Relaxed structures from a DFT study of the aqueous equilibrium [Ce(C2H4NO2)(H2O)7]²⁺ + C2H4NO2⁻ ⇌ [Ce(C2H4NO2)2(H2O)5]⁺ + 2 H2O; ligand, in any protonation state: glycinate

They can include metastable forms and fragments. Learned potentials proposed many of the starting structures.

A dissolved species with 12 outer waters (4 C, 1 Ce, 44 H, 2 N and 22 O atoms, charge +1, doublet), relaxed in B3LYP-D4 in a continuum of water:
73
pbc="F F F"
Ce 0.353 -0.51 0.179
N -3.088 -0.477 -2.333
C -2.319 -1.034 -3.45
C -0.898 -1.419 -3.048
O -0.703 -1.821 -1.848
O 0.011 -1.33 -3.903
H -3.931 -0.024 -2.689
H -3.401 -1.216 -1.701
H -2.784 -1.939 -3.888
H -2.255 -0.285 -4.251
N 2.728 -1.683 0.083
C 3.851 -0.786 -0.183
C 3.544 0.666 0.169
O 2.36 0.947 0.57
O 4.458 1.51 0.051
H 2.823 -2.131 0.994
H 2.681 -2.429 -0.612
H 4.769 -1.074 0.356
H 4.096 -0.803 -1.255
O -1.337 1.08 -1.038
O 1.534 0.073 -2.022
O 0.143 -3.018 0.775
O -2.202 -1.009 1.029
O 1.184 -1.115 2.614
O -0.474 1.307 1.967
H -2.053 0.521 -1.509
H -1.832 1.649 -0.408
H 1.171 -0.359 -2.822
H 1.791 0.997 -2.276
H -0.562 -3.424 0.246
H -0.157 -3.154 1.71
H -2.747 -0.254 0.761
H -2.16 -0.964 2.011
H 1.722 -0.384 3.001
H 0.413 -1.191 3.201
H -1.276 1.789 1.663
H 0.207 2.018 2.009
O -2.675 -3.272 -0.458
H -2.031 -2.984 -1.139
H -2.671 -2.499 0.15
O -2.628 -5.043 1.683
H -2.633 -4.511 0.853
H -3.563 -5.177 1.902
O -0.592 4.59 -0.195
H -0.571 4.231 -1.117
H -0.621 5.555 -0.28
O 3.567 3.951 -0.74
H 3.92 3.104 -0.364
H 2.936 4.26 -0.07
O -0.965 -3.477 3.231
H -1.682 -4.002 2.803
H -1.348 -2.607 3.444
O 1.337 3.365 1.44
H 1.773 2.632 0.952
H 0.72 3.794 0.807
O -0.534 3.191 -2.531
H -1.138 3.369 -3.267
H -0.857 2.357 -2.097
O -1.493 -0.6 3.661
H -1.123 0.226 3.27
H -2.012 -0.33 4.434
O 2.15 2.613 -2.748
H 2.613 3.13 -2.047
H 1.219 2.933 -2.74
O -2.416 2.836 0.805
H -1.909 3.632 0.513
H -3.328 3.117 0.969
O 2.741 1.012 3.415
H 2.249 1.693 3.9
H 2.677 1.279 2.478
O 1.312 -3.793 -2.001
H 0.646 -3.073 -1.933
H 1.271 -4.227 -1.136

A dissolved species with 12 outer waters (4 C, 1 Ce, 44 H, 2 N and 22 O atoms, charge +1, doublet), relaxed in B3LYP-D4 in a continuum of water:
73
pbc="F F F"
Ce 0.661 -0.179 -0.319
N -3.882 -0.834 -1.47
C -3.281 -0.701 -2.799
C -1.76 -0.773 -2.775
O -1.204 -1.177 -1.701
O -1.134 -0.452 -3.812
H -4.9 -0.85 -1.558
H -3.616 -1.728 -1.052
H -3.622 -1.48 -3.507
H -3.566 0.269 -3.235
N 3.373 -0.073 -0.464
C 3.914 0.947 0.44
C 2.893 2.057 0.677
O 1.832 2.012 -0.034
O 3.117 2.935 1.537
H 3.843 -0.966 -0.31
H 3.55 0.181 -1.437
H 4.151 0.492 1.412
H 4.843 1.412 0.068
O -0.796 1.756 -1.423
O 1.353 -0.019 -2.834
O 1.659 -2.588 -0.68
O -0.837 -1.866 1.014
O 1.721 -0.579 2.045
O -0.683 1.177 1.474
H -1.68 1.576 -1.047
H -0.594 2.668 -1.104
H 0.492 -0.137 -3.318
H 1.649 0.913 -2.979
H 2.17 -2.571 -1.533
H 0.902 -3.189 -0.863
H -1.774 -1.772 0.789
H -0.78 -1.82 1.996
H 1.057 -0.876 2.704
H 2.352 -1.334 1.972
H -1.568 1.292 1.06
H -0.301 2.083 1.594
O -0.592 -3.843 -1.668
H -0.997 -2.945 -1.643
H -1.239 -4.447 -1.274
O -3.146 1.158 0.167
H -3.705 1.918 -0.057
H -3.448 0.393 -0.45
O 2.783 -2.357 -3.139
H 2.122 -2.942 -3.578
H 2.372 -1.463 -3.17
O -1.634 0.831 3.996
H -2.586 0.745 3.751
H -1.212 0.95 3.108
O -0.34 -1.532 3.679
H -0.299 -2.181 4.396
H -0.875 -0.766 4.006
O 2.124 2.602 -2.74
H 3.06 2.776 -2.923
H 2.07 2.502 -1.762
O -0.392 4.31 -0.451
H -0.183 4.168 0.5
H -1.208 4.833 -0.458
O -4.119 0.628 2.76
H -3.794 0.763 1.838
H -4.513 -0.257 2.759
O 0.417 3.612 2.096
H 0.16 3.602 3.049
H 1.388 3.462 2.037
O 3.303 -2.773 1.494
H 2.725 -2.876 0.7
H 3.133 -3.554 2.041
O -0.537 3.299 4.677
H -1.033 2.457 4.539
H -1.208 3.95 4.931
O 0.713 -3.947 -4.112
H 0.941 -4.856 -4.356
H 0.198 -4.026 -3.276
